Relaxed point defects in ZnSe2Li2 (P-4m2)

Each is one defect in a periodic cell, named by the atoms that it adds and removes. Nearby atoms may have rearranged, and its site needn't be the most stable one. Unless it was free, the lattice is the bulk crystal's, which may come from another functional.

Se in place of one Li atom (Li47Se49Zn24, charge -1), loosely relaxed in r2SCAN+rVV10:
120
Lattice="8.2091 8.2091 0 -8.2091 8.2091 0 0 0 17.3067" pbc="T T T"
Zn -0.002 4.079 0.026
Zn -0.004 8.186 0.022
Zn -0.001 12.279 0.024
Zn -0.003 16.39 0.026
Se -4.103 6.127 1.296
Se 4.095 6.128 1.296
Se -4.091 10.233 1.317
Se 4.083 10.234 1.319
Se -0.005 2.029 1.385
Se -0.005 6.141 1.372
Se -0.006 10.231 1.381
Se -0.005 14.327 1.378
Zn -2.091 6.156 2.681
Zn 2.083 6.154 2.683
Zn -2.073 10.218 2.709
Zn 2.064 10.219 2.709
Zn -6.122 10.251 2.683
Zn 6.114 10.252 2.684
Zn -2.098 14.3 2.673
Zn 2.089 14.3 2.673
Se -6.047 8.158 4.036
Se 6.04 8.157 4.033
Se -2.151 4.109 4.063
Se 2.144 4.108 4.064
Se -2.072 8.186 4.139
Se 2.065 8.185 4.139
Se -2.109 12.26 4.108
Se 2.102 12.261 4.108
Li -0.004 4.37 5.13
Li -0.004 16.024 5.065
Li -0.003 12.189 5.421
Li -0.003 8.231 5.538
Li -4.118 8.206 5.62
Li 4.113 8.205 5.621
Li -4.134 12.262 5.629
Li 4.129 12.261 5.629
Li -2.099 6.148 5.733
Li 2.093 6.148 5.733
Li -2.106 10.236 5.726
Li 2.1 10.236 5.726
Li -2.105 14.298 5.686
Li 2.098 14.3 5.685
Li -1.84 1.914 5.806
Li 1.832 1.916 5.807
Se -0.003 14.108 6.985
Se -0.004 3.041 7.144
Se -0.003 6.267 7.144
Se -0.004 10.236 7.125
Se -4.134 6.154 7.181
Se 4.127 6.154 7.182
Se -4.18 10.241 7.171
Se 4.172 10.241 7.171
Se -0.003 0.611 7.255
Li -0.005 12.256 8.649
Li -1.813 1.931 8.685
Li 1.811 1.94 8.685
Li -4.091 4.091 8.687
Li 4.083 4.092 8.687
Li -2.106 6.187 8.67
Li 2.098 6.187 8.67
Li 6.329 6.328 8.652
Li -4.152 8.225 8.727
Li -0.005 8.249 8.683
Li 4.142 8.226 8.73
Li -2.087 10.262 8.654
Li 2.078 10.262 8.654
Li 1.876 14.532 8.651
Li -0.005 4.468 9.036
Se -2.047 8.22 10.195
Se 2.035 8.219 10.195
Se -2.053 12.329 10.166
Se 2.042 12.328 10.166
Se -2.089 4.133 10.271
Se 2.079 4.131 10.271
Se -6.078 8.21 10.307
Se 6.064 8.21 10.311
Li -6.133 6.161 11.62
Li 6.118 6.16 11.622
Li -6.13 10.252 11.641
Li -2.065 10.282 11.604
Li 2.051 10.281 11.604
Li 6.114 10.254 11.642
Li -0.007 16.405 11.639
Li -2.073 6.18 11.653
Li 2.059 6.179 11.653
Li -0.007 12.325 11.731
Li 4.114 4.117 11.794
Li -4.098 8.211 11.819
Li -0.007 8.218 11.759
Li 4.082 8.211 11.822
Li 4.082 12.327 11.793
Li -0.007 4.092 11.862
Se -0.008 2.004 13.19
Se -4.106 6.151 13.239
Se -0.006 6.176 13.21
Se 4.093 6.15 13.24
Se -4.09 10.274 13.226
Se -0.007 10.271 13.175
Se 4.074 10.275 13.227
Se -0.007 14.366 13.171
Zn 2.033 2.033 14.597
Zn -2.052 6.127 14.627
Zn 2.041 6.132 14.627
Zn -2.037 10.248 14.612
Zn 6.16 10.236 14.597
Zn 2.021 10.255 14.614
Zn -2.031 14.35 14.6
Zn 2.017 14.356 14.596
Se -2.042 4.071 15.964
Se 2.034 4.075 15.962
Se -6.176 8.195 15.952
Se -2.043 8.193 15.96
Se 2.033 8.196 15.958
Se 6.166 8.191 15.957
Se -2.04 12.299 15.962
Se 2.033 12.306 15.96
Zn -4.112 8.185 17.279
Zn 4.1 8.185 17.28
Zn -4.107 12.279 17.28
Zn 4.1 12.279 17.28

Se in place of one Li atom (Li47Se49Zn24, charge -3), relaxed in r2SCAN+rVV10:
120
Lattice="8.2091 8.2091 0 -8.2091 8.2091 0 0 0 17.3067" pbc="T T T"
Zn 0.034 4.078 0.003
Zn -8.178 8.237 0.001
Zn 0.014 8.221 0.004
Zn 4.095 8.224 0
Zn 0.016 12.303 0.004
Zn 4.095 12.303 0.002
Se 0.033 6.145 1.312
Se 4.068 6.144 1.308
Se -4.14 6.173 1.307
Se 0.034 14.38 1.311
Se 0.049 2.053 1.395
Se -4.147 10.263 1.392
Se 0.018 10.261 1.364
Se 4.09 10.263 1.364
Zn -2.057 6.162 2.612
Zn 6.153 6.158 2.61
Zn -2.028 2.052 2.681
Zn 2.053 6.124 2.735
Zn -6.157 6.19 2.734
Zn -2.072 10.263 2.681
Zn 2.055 10.264 2.744
Zn -6.152 10.262 2.852
Se -2.155 4.164 4.018
Se -1.956 8.157 4.023
Se 6.056 8.153 4.021
Se -1.954 12.371 4.021
Se 2.051 8.194 4.128
Se 2.052 12.332 4.13
Se 2.053 4.127 4.154
Se -6.157 8.188 4.155
Li -1.693 10.265 5.441
Li 5.781 10.263 5.432
Li -0.102 4.076 5.458
Li -4.007 8.243 5.47
Li 8.107 8.243 5.463
Li -4.005 12.284 5.466
Li -4.145 4.182 5.614
Li 0.038 8.135 5.612
Li 4.063 8.133 5.612
Li 0.038 12.39 5.612
Li -2.054 6.157 5.71
Li 6.155 6.158 5.71
Li 2.05 10.262 5.67
Li 2.051 6.079 5.768
Li -6.158 6.238 5.771
Li 2.045 2.053 6.281
Se -0.502 2.056 6.691
Se -3.617 10.265 6.705
Se 0.095 10.262 7.128
Se 4.004 10.261 7.128
Se 0.007 6.121 7.157
Se 4.095 6.119 7.157
Se -4.113 6.194 7.159
Se 0.005 14.404 7.16
Li -2.035 10.262 8.538
Li 6.137 10.261 8.533
Li 0.32 0.323 8.641
Se 2.035 2.042 8.64
Li 0.327 3.769 8.638
Li 3.755 3.755 8.641
Li -4.445 8.545 8.649
Li -4.097 4.113 8.652
Li -2.053 6.158 8.652
Li 6.152 6.151 8.652
Li -0.008 8.2 8.652
Li 4.111 8.2 8.651
Li 2.05 10.26 8.656
Li -0.008 12.322 8.654
Li 2.052 6.172 8.764
Li 2.052 14.349 8.768
Se -2.014 4.097 10.146
Se -2.088 8.216 10.149
Se 6.195 8.214 10.145
Se -2.089 12.305 10.149
Se 2.052 8.301 10.182
Se 2.053 12.217 10.183
Se 2.056 4.582 10.59
Se -6.153 7.721 10.6
Li 2.048 2.048 10.991
Li -1.968 2.051 11.525
Li -2.131 10.26 11.53
Li -2.051 6.156 11.584
Li 2.053 10.259 11.634
Li -2.05 14.364 11.584
Li -4.026 4.064 11.698
Li -0.075 8.247 11.7
Li 4.182 8.246 11.698
Li -0.076 12.273 11.7
Li 0.035 4.2 11.838
Li 4.074 4.201 11.84
Li -4.135 8.11 11.847
Li 0.035 16.318 11.842
Li 2.054 6.504 11.855
Li 2.054 14.008 11.862
Se -0.019 2.051 13.151
Se -4.082 10.262 13.153
Se -0.015 10.26 13.185
Se 4.125 10.26 13.182
Se -4.045 6.057 13.29
Se -0.052 6.251 13.285
Se 4.161 6.252 13.286
Se -0.054 14.268 13.288
Zn 2.054 2.055 14.452
Zn -2.016 2.052 14.572
Zn 2.054 6.143 14.625
Zn -6.155 6.174 14.625
Zn -2.087 10.262 14.572
Zn 2.057 10.262 14.563
Zn -2.047 6.155 14.695
Zn -2.05 14.365 14.696
Se 2.053 4.063 15.911
Se 2.053 8.228 15.948
Se -6.158 8.254 15.91
Se 2.054 12.296 15.947
Se -2.037 4.072 16
Se -2.061 8.24 15.998
Se 6.171 8.241 15.998
Se -2.06 12.281 16
Zn 4.076 4.078 17.303
Zn -4.134 8.24 17.302

Se in place of one Li atom (Li47Se49Zn24, charge +2, atomic moments summing to 0.7 μB), loosely relaxed in r2SCAN+rVV10:
120
Lattice="8.2091 8.2091 0 -8.2091 8.2091 0 0 0 17.3067" pbc="T T T"
Se -0.002 2.085 1.306
Se -4.082 6.132 1.329
Se 4.078 6.135 1.332
Se -4.08 10.281 1.33
Se 4.084 10.279 1.333
Se 0.001 14.33 1.306
Se 0.002 6.166 1.37
Se -0.003 10.25 1.371
Zn 2.06 2.336 2.546
Zn -2.06 14.085 2.549
Zn 2.061 14.082 2.546
Zn -2.059 2.334 2.551
Zn -2.044 6.17 2.706
Zn 2.043 6.171 2.707
Zn -2.045 10.245 2.706
Zn 2.044 10.244 2.705
Se -6.112 8.209 3.816
Se 6.11 8.209 3.82
Se -2.158 8.208 4.136
Se 2.158 8.208 4.137
Se -2.04 4.135 4.163
Se 2.038 4.134 4.162
Se -2.042 12.282 4.162
Se 2.04 12.282 4.162
Se 0.002 16.402 4.957
Li -0.001 8.209 5.526
Li 4.102 4.103 5.578
Li -0.002 4.167 5.625
Li -0.002 12.25 5.621
Li 4.104 12.312 5.578
Li 1.973 2.122 5.75
Li -2.071 6.192 5.734
Li 2.069 6.192 5.736
Li -4.149 8.208 5.668
Li 4.147 8.208 5.671
Li -2.072 10.225 5.734
Li 2.07 10.226 5.735
Li -1.977 2.122 5.75
Li -1.982 14.287 5.751
Li 1.978 14.288 5.751
Se -4.147 6.16 7.137
Se -0.002 6.192 7.147
Se 4.143 6.159 7.138
Se -0.002 10.227 7.146
Se -4.148 10.258 7.136
Se 4.144 10.258 7.138
Se -0.002 2.192 7.296
Se -0.002 14.227 7.296
Li -0.002 0.002 8.656
Li -2.061 2.074 8.728
Li 2.056 2.075 8.727
Li -4.106 4.105 8.677
Li 4.103 4.104 8.677
Li -2.076 6.173 8.664
Li 2.073 6.172 8.667
Li -4.128 8.21 8.684
Li -0.001 8.21 8.68
Li 4.124 8.21 8.686
Li -2.077 10.246 8.663
Li 2.074 10.247 8.665
Li -2.062 14.346 8.728
Li 2.058 14.345 8.728
Li -0.001 4.223 8.772
Li -0.001 12.194 8.772
Se -2.068 4.133 10.198
Se 2.066 4.132 10.199
Se -6.163 8.21 10.183
Se -2.065 8.21 10.167
Se 2.062 8.21 10.168
Se 6.157 8.21 10.185
Se -2.068 12.287 10.197
Se 2.066 12.288 10.198
Li -2.052 2.057 11.619
Li 2.049 2.058 11.618
Li -2.062 6.178 11.625
Li 2.06 6.176 11.623
Li -2.062 10.242 11.625
Li 2.06 10.243 11.623
Li -2.052 14.362 11.619
Li 2.049 14.361 11.618
Li -4.117 8.21 11.746
Li -0.001 8.21 11.724
Li 4.113 8.21 11.75
Li -4.105 4.104 11.78
Li -0.001 4.118 11.774
Li 4.104 4.106 11.78
Li 8.207 8.209 11.752
Li -0.001 12.301 11.773
Se -0.001 2.053 13.18
Se -4.11 6.169 13.189
Se -0.001 6.178 13.184
Se 4.109 6.167 13.191
Se -4.11 10.25 13.189
Se 0 10.241 13.183
Se 4.109 10.251 13.191
Se -0.002 14.364 13.181
Zn -2.045 2.05 14.583
Zn 2.044 2.054 14.585
Zn -2.055 6.177 14.583
Zn 2.054 6.18 14.58
Zn -2.055 10.239 14.58
Zn 2.053 10.236 14.582
Zn -2.045 14.364 14.585
Zn 2.044 14.36 14.583
Se -2.05 4.112 15.924
Se 2.046 4.119 15.922
Se -6.158 8.205 15.944
Se 6.164 8.21 15.949
Se -2.05 12.298 15.925
Se 2.046 12.302 15.923
Se -2.053 8.211 15.962
Se 2.056 8.205 15.965
Zn 4.102 4.105 17.23
Zn -0.002 4.157 17.247
Zn -0.001 12.259 17.248
Zn 4.103 12.307 17.23
Zn -8.204 8.207 17.266
Zn -4.115 8.206 17.28
Zn 0.001 8.208 17.297
Zn 4.121 8.207 17.282

Li in place of one Se atom (Li49Se47Zn24, charge +3), relaxed in r2SCAN+rVV10:
120
Lattice="8.2091 8.2091 0 -8.2091 8.2091 0 0 0 17.3067" pbc="T T T"
Se -3.926 10.259 1.199
Se 3.928 10.262 1.203
Se 0.002 10.258 1.29
Se -4.105 6.157 1.361
Se 0.003 6.217 1.376
Se 4.106 6.157 1.361
Se 0 14.304 1.369
Zn -2.063 6.199 2.68
Zn 2.067 6.2 2.68
Zn -1.951 10.264 2.682
Zn 1.953 10.263 2.682
Zn -2.063 14.326 2.68
Zn 2.065 14.327 2.68
Zn -5.32 10.26 3.037
Zn 5.318 10.262 3.039
Li -0.001 2.085 3.686
Se -1.95 4.011 4.064
Se 1.948 4.013 4.064
Se -2.091 8.215 4.111
Se 2.091 8.215 4.111
Se -6.26 8.304 4.062
Se 6.259 8.304 4.063
Se -2.092 12.31 4.114
Se 2.092 12.31 4.113
Li -0.001 8.229 5.543
Li 0 12.298 5.544
Li -4.074 4.102 5.588
Li 4.073 4.102 5.588
Li -4.137 8.214 5.585
Li 4.135 8.214 5.585
Li -0.001 4.127 5.733
Li -2.056 6.203 5.706
Li 2.054 6.203 5.706
Li -2.052 10.263 5.714
Li 2.051 10.262 5.714
Li -2.056 14.325 5.704
Li 2.054 14.326 5.703
Li -0.001 16.404 5.726
Li -6.145 10.261 5.833
Li 6.143 10.261 5.834
Se -4.106 6.158 7.099
Se -0.001 6.168 7.112
Se 4.104 6.158 7.099
Se -4.099 10.262 7.13
Se -0.001 10.263 7.109
Se 4.096 10.262 7.13
Se -0.001 14.36 7.11
Se -0.001 2.055 7.152
Li -6.153 6.153 8.647
Li -2.059 6.163 8.648
Li 2.057 6.163 8.648
Li 6.151 6.154 8.647
Li -0.001 8.222 8.648
Li -0.001 12.305 8.646
Li -4.113 4.112 8.654
Li -0.001 4.129 8.692
Li 4.112 4.112 8.654
Li -4.098 8.204 8.655
Li 4.097 8.204 8.654
Li -6.136 10.263 8.691
Li -2.04 10.262 8.654
Li 2.038 10.262 8.654
Li 6.134 10.263 8.691
Li -0.001 16.398 8.69
Se -2.058 4.109 10.146
Se 2.056 4.108 10.146
Se -6.153 8.207 10.146
Se -2.05 8.21 10.144
Se 2.05 8.21 10.144
Se 6.152 8.208 10.146
Se -2.05 12.314 10.144
Se 2.049 12.314 10.144
Li -2.047 6.16 11.563
Li 2.048 6.159 11.563
Li -6.145 10.261 11.572
Li -2.047 10.262 11.574
Li 2.047 10.262 11.574
Li 6.146 10.262 11.572
Li -2.048 14.364 11.562
Li 2.049 14.363 11.563
Li 0 0.002 11.718
Li 0 4.104 11.719
Li -4.1 8.214 11.723
Li 0 8.207 11.731
Li 4.1 8.215 11.723
Li -4.1 12.308 11.722
Li 0 12.316 11.731
Li 4.099 12.308 11.722
Se 0.001 2.053 13.148
Se -4.102 6.155 13.137
Se 4.105 6.156 13.137
Se 0.001 6.141 13.157
Se -4.11 10.26 13.167
Se 0.001 10.262 13.159
Se 4.112 10.261 13.167
Se 0.002 14.382 13.155
Zn -2.031 2.048 14.519
Zn 2.033 2.05 14.519
Zn 6.141 6.149 14.516
Zn -6.137 6.154 14.517
Zn -2.069 6.158 14.517
Zn 2.071 6.159 14.518
Zn -2.048 10.256 14.547
Zn 2.05 10.26 14.547
Se -2.075 4.087 15.926
Se 2.076 4.087 15.928
Se -6.132 8.222 15.93
Se -2.039 8.187 15.895
Se 2.039 8.189 15.895
Se 6.136 8.218 15.929
Se -2.038 12.33 15.895
Se 2.039 12.332 15.895
Zn 0.002 4.601 16.935
Zn 0.004 15.915 16.933
Zn -4.148 4.175 17.237
Zn 4.149 4.175 17.237
Zn -4.06 8.137 17.235
Zn 4.062 8.137 17.235
Zn 0 8.24 17.231
Zn 0 12.278 17.231

Li in place of one Se atom (Li49Se47Zn24, charge -1), loosely relaxed in r2SCAN+rVV10:
120
Lattice="8.2091 8.2091 0 -8.2091 8.2091 0 0 0 17.3067" pbc="T T T"
Zn 4.02 4.066 0.028
Zn 4.166 8.197 0.009
Zn -0.277 3.905 0.322
Zn -7.957 8.394 0.322
Se -4.103 6.148 1.341
Se -0.01 6.204 1.349
Se -4.075 10.201 1.335
Se -0.007 10.252 1.348
Se 4.018 10.292 1.296
Se 4.101 6.14 1.373
Se -0.004 14.297 1.351
Zn -1.919 2.808 1.752
Zn -6.361 9.356 1.847
Zn -2.037 6.213 2.71
Zn 2.026 6.153 2.721
Zn 6.175 6.194 2.728
Zn -2.054 10.255 2.707
Zn 2.024 10.261 2.727
Zn 2.028 14.293 2.708
Li 0.093 2.631 3.271
Se -2.009 4.142 4.13
Se 1.983 4.126 4.124
Se -6.136 8.148 4.135
Se 2.057 8.223 4.141
Se 6.241 8.231 4.066
Se -2.061 12.298 4.131
Se -2.044 8.228 4.16
Se 2.069 12.282 4.164
Li -4.066 4.092 5.547
Li 4.068 4.115 5.506
Li 4.17 8.203 5.467
Li 0.007 16.363 5.539
Li 6.178 6.211 5.639
Li -4.101 8.203 5.555
Li 0.01 8.224 5.571
Li 6.144 10.229 5.567
Li -6.117 10.265 5.583
Li -0.009 12.309 5.557
Li 0.008 4.199 5.655
Li 2.039 6.148 5.674
Li -2.035 6.176 5.688
Li 2.066 10.242 5.706
Li -2.058 10.284 5.693
Li 2.056 14.343 5.687
Se 0.008 2.055 7.09
Se -4.095 6.15 7.145
Se 4.108 6.159 7.12
Se -4.112 10.262 7.129
Se 4.125 10.253 7.123
Se 0 6.197 7.184
Se 0.002 10.265 7.156
Se 0.007 14.347 7.154
Li -2.04 2.042 8.612
Li 2.048 2.06 8.618
Li 0.009 4.104 8.644
Li 4.103 4.109 8.627
Li -6.152 6.153 8.644
Li -4.109 8.212 8.638
Li 4.11 8.205 8.623
Li 8.206 8.209 8.622
Li -2.063 10.262 8.647
Li 2.07 10.259 8.644
Li 4.113 12.302 8.633
Li -2.057 14.357 8.635
Li -2.056 6.159 8.657
Li 2.069 6.167 8.651
Li 0.002 8.229 8.676
Li -0.001 12.309 8.659
Se -2.045 4.085 10.148
Se -6.164 8.221 10.146
Se 2.062 4.111 10.163
Se -2.06 8.213 10.17
Se 2.066 8.21 10.171
Se 6.149 8.198 10.156
Se -2.064 12.311 10.166
Se 2.058 12.307 10.162
Li 2.049 2.058 11.609
Li -2.05 6.14 11.582
Li 6.135 6.147 11.626
Li -6.163 6.166 11.579
Li 2.067 6.162 11.633
Li 6.156 10.246 11.606
Li -2.068 10.261 11.613
Li 2.06 10.26 11.612
Li 0.002 4.091 11.737
Li -4.117 8.223 11.745
Li 8.202 8.212 11.73
Li -0.008 12.312 11.742
Li 4.114 12.289 11.737
Li 4.106 4.12 11.774
Li 0.002 8.203 11.75
Li 4.102 8.186 11.773
Se -4.104 6.148 13.108
Se -0.002 2.045 13.165
Se 0.015 6.138 13.156
Se 4.121 10.237 13.18
Se -4.125 10.278 13.182
Se -0.003 10.258 13.158
Se -0.027 14.373 13.151
Se 4.101 6.151 13.261
Zn -2.059 6.177 14.54
Zn 2.05 14.336 14.528
Zn -2.034 2.045 14.638
Zn 2.029 2.038 14.641
Zn 2.057 10.213 14.585
Zn -2.06 10.298 14.59
Zn 1.998 6.032 14.689
Zn 6.2 6.24 14.689
Se -2.118 4.159 15.876
Se -6.103 8.139 15.873
Se -1.995 8.212 15.887
Se 2.094 8.167 15.938
Se 1.981 12.297 15.874
Se -2.113 12.333 15.958
Se 1.867 4 16.114
Se 6.329 8.286 16.113
Zn -4.039 8.186 17.219
Zn 4.016 12.337 17.21
Zn 0.034 8.213 17.284
Zn -0.041 12.296 17.287

Li in place of one Se atom (Li49Se47Zn24, charge -3), loosely relaxed in r2SCAN+rVV10:
120
Lattice="8.2091 8.2091 0 -8.2091 8.2091 0 0 0 17.3067" pbc="T T T"
Zn -0.004 12.371 0.046
Zn -0.031 1.668 0.857
Se -0.001 6.102 1.265
Se -4.122 6.162 1.341
Se 4.126 6.159 1.339
Se -0.008 10.244 1.324
Se -0.003 14.393 1.319
Se -4.024 10.251 1.362
Se 3.996 10.259 1.361
Zn -6.343 9.541 2.232
Zn 6.307 9.619 2.285
Li 0.01 3.424 2.602
Zn -2.049 6.14 2.652
Zn 2.049 6.145 2.652
Zn -2.032 10.22 2.672
Zn 2.005 10.218 2.676
Zn -1.976 14.27 2.682
Zn 1.974 14.264 2.679
Se -1.999 4.13 4.118
Se 1.998 4.14 4.12
Se -2.032 8.177 4.14
Se 2.034 8.179 4.141
Se -2.065 12.235 4.164
Se 2.066 12.234 4.165
Se -6.086 7.987 4.268
Se 6.089 7.991 4.27
Li -4.044 4.065 5.505
Li 4.045 4.069 5.503
Li -6.172 10.198 5.476
Li 6.177 10.195 5.496
Li 0 12.263 5.538
Li 0.002 16.287 5.531
Li 0.001 4.131 5.6
Li -4.063 8.127 5.589
Li 4.066 8.126 5.59
Li 0 8.181 5.553
Li -2.025 6.115 5.661
Li 2.024 6.117 5.661
Li -2.064 10.219 5.661
Li 2.066 10.218 5.664
Li -2.078 14.233 5.742
Li 2.078 14.231 5.741
Se 0.004 2.022 7.085
Se -4.124 10.232 7.116
Se 0.001 10.232 7.146
Se 4.126 10.232 7.119
Se -4.07 6.098 7.186
Se 4.072 6.099 7.187
Se 0.001 6.158 7.184
Se 0.002 14.293 7.188
Li -2.032 2.037 8.596
Li 2.038 2.039 8.595
Li 0.003 4.071 8.635
Li -4.112 8.191 8.628
Li 0.001 8.205 8.65
Li 4.114 8.189 8.63
Li -2.066 10.252 8.624
Li 2.068 10.251 8.627
Li 0.001 16.4 8.607
Li -2.042 6.135 8.665
Li 2.044 6.136 8.667
Li -4.116 12.271 8.651
Li 0.002 12.273 8.666
Li 4.119 12.27 8.653
Li -2.06 14.342 8.663
Li 2.063 14.342 8.663
Se -6.167 8.217 10.134
Se -2.055 8.213 10.143
Se 2.057 8.212 10.145
Se 6.17 8.215 10.134
Se -2.044 4.083 10.161
Se 2.049 4.086 10.163
Se -2.052 12.297 10.161
Se 2.055 12.297 10.162
Li -2.036 2.05 11.637
Li 2.039 2.052 11.637
Li -2.062 6.161 11.602
Li 2.067 6.162 11.607
Li -2.054 10.256 11.617
Li 2.055 10.256 11.62
Li -2.024 14.378 11.611
Li 2.027 14.38 11.609
Li -4.115 8.235 11.709
Li 0.001 8.217 11.731
Li 4.118 8.233 11.712
Li 0.001 0.018 11.753
Li -4.111 4.115 11.763
Li 0.002 4.1 11.764
Li 4.117 4.119 11.766
Li 0.001 12.323 11.77
Se -4.154 6.208 13.106
Se 0.003 6.176 13.125
Se 4.16 6.21 13.117
Se -4.092 10.267 13.142
Se 4.095 10.264 13.144
Se 0.001 2.058 13.17
Se 0 10.264 13.152
Se 0.002 14.387 13.156
Zn -2.103 6.218 14.537
Zn 2.109 6.208 14.548
Zn -2.059 10.317 14.614
Zn 2.059 10.308 14.614
Zn -6.172 6.313 14.675
Zn 6.185 6.319 14.682
Zn -6.138 10.239 14.675
Zn 6.14 10.246 14.678
Se -2.137 4.202 15.831
Se 2.131 4.188 15.835
Se -2.045 8.233 15.905
Se 2.051 8.232 15.91
Se -2.039 12.373 15.921
Se 2.032 12.363 15.916
Se -6.251 8.282 16.052
Se 6.261 8.291 16.071
Zn -0.006 3.812 17.17
Zn -4.138 8.246 17.242
Zn 0.002 8.185 17.285
Zn 4.143 8.245 17.253
Zn -4.107 12.291 17.297
Zn 4.097 12.302 17.293

Li in place of one Se atom (Li49Se47Zn24, charge +2, atomic moments summing to 0.5 μB), relaxed in r2SCAN+rVV10:
120
Lattice="8.2091 8.2091 0 -8.2091 8.2091 0 0 0 17.3067" pbc="T T T"
Se -3.98 10.262 1.198
Se 3.979 10.263 1.198
Se -0.001 10.262 1.311
Se -4.104 6.155 1.381
Se 0.001 6.225 1.357
Se 4.105 6.155 1.381
Se 0.001 14.295 1.356
Zn -2.047 6.182 2.71
Zn 2.048 6.182 2.711
Zn -2.003 10.263 2.675
Zn 2 10.263 2.675
Zn -2.048 14.344 2.711
Zn 2.048 14.343 2.712
Zn -5.067 10.261 3.274
Zn 5.067 10.26 3.273
Li 0 2.064 3.577
Se -1.939 4.04 4.075
Se 1.94 4.041 4.075
Se -2.097 8.215 4.112
Se 2.099 8.216 4.112
Se -6.271 8.275 4.075
Se 6.272 8.275 4.075
Se -2.099 12.31 4.113
Se 2.101 12.309 4.113
Li 0.001 8.223 5.527
Li 0.001 12.302 5.526
Li -4.06 4.094 5.576
Li 4.062 4.094 5.575
Li -4.147 8.222 5.573
Li 4.149 8.222 5.574
Li 0.001 4.134 5.719
Li -2.048 6.181 5.685
Li 2.048 6.181 5.685
Li -2.071 10.263 5.699
Li 2.073 10.263 5.7
Li -2.047 14.346 5.684
Li 2.047 14.346 5.684
Li 0.001 16.393 5.719
Li -6.147 10.262 5.822
Li 6.148 10.262 5.822
Se -4.104 6.158 7.098
Se 0 6.174 7.127
Se 4.105 6.158 7.098
Se 0.001 10.263 7.1
Se 0 14.351 7.126
Se 0 2.054 7.16
Se -4.102 10.262 7.156
Se 4.104 10.262 7.156
Li -4.111 4.114 8.646
Li 4.11 4.114 8.646
Li -6.152 6.151 8.635
Li -2.058 6.166 8.636
Li 2.057 6.166 8.635
Li 6.152 6.151 8.635
Li -4.099 8.202 8.646
Li 0 8.224 8.637
Li 4.098 8.202 8.646
Li -2.039 10.263 8.644
Li 2.04 10.262 8.644
Li 0 12.302 8.636
Li 0 4.132 8.679
Li -6.139 10.263 8.685
Li 6.14 10.263 8.685
Li 0 16.394 8.679
Se -2.056 4.11 10.143
Se 2.055 4.111 10.142
Se -6.154 8.205 10.142
Se -2.049 8.212 10.14
Se 2.049 8.212 10.14
Se 6.153 8.205 10.142
Se -2.049 12.312 10.14
Se 2.049 12.313 10.14
Li -2.047 6.161 11.556
Li 2.045 6.161 11.556
Li -6.147 10.262 11.566
Li -2.047 10.262 11.573
Li 2.046 10.262 11.572
Li 6.146 10.262 11.567
Li -2.047 14.363 11.556
Li 2.046 14.363 11.556
Li 0 0.001 11.71
Li -0.001 4.105 11.711
Li -4.101 8.215 11.711
Li 0 8.211 11.722
Li 4.1 8.215 11.712
Li -4.101 12.308 11.711
Li 0 12.313 11.722
Li 4.1 12.308 11.711
Se 0 2.053 13.139
Se -0.001 6.145 13.141
Se -4.105 6.156 13.122
Se 4.105 6.157 13.122
Se 0 14.378 13.139
Se -4.112 10.261 13.152
Se 0 10.262 13.155
Se 4.112 10.261 13.152
Zn -2.035 2.051 14.519
Zn 2.035 2.051 14.519
Zn -6.141 6.147 14.514
Zn 6.141 6.146 14.514
Zn -2.071 6.161 14.514
Zn 2.069 6.163 14.514
Zn -2.059 10.259 14.551
Zn 2.058 10.26 14.551
Se -2.082 4.093 15.919
Se 2.082 4.094 15.919
Se -6.125 8.217 15.919
Se -2.048 8.189 15.889
Se 2.048 8.19 15.889
Se 6.127 8.217 15.919
Se -2.048 12.33 15.891
Se 2.049 12.331 15.89
Zn 0.001 4.638 16.912
Zn 0.001 15.886 16.915
Zn 0 8.246 17.231
Zn 0 12.276 17.228
Zn -4.147 4.173 17.271
Zn 4.148 4.173 17.271
Zn -4.061 8.14 17.271
Zn 4.062 8.14 17.271
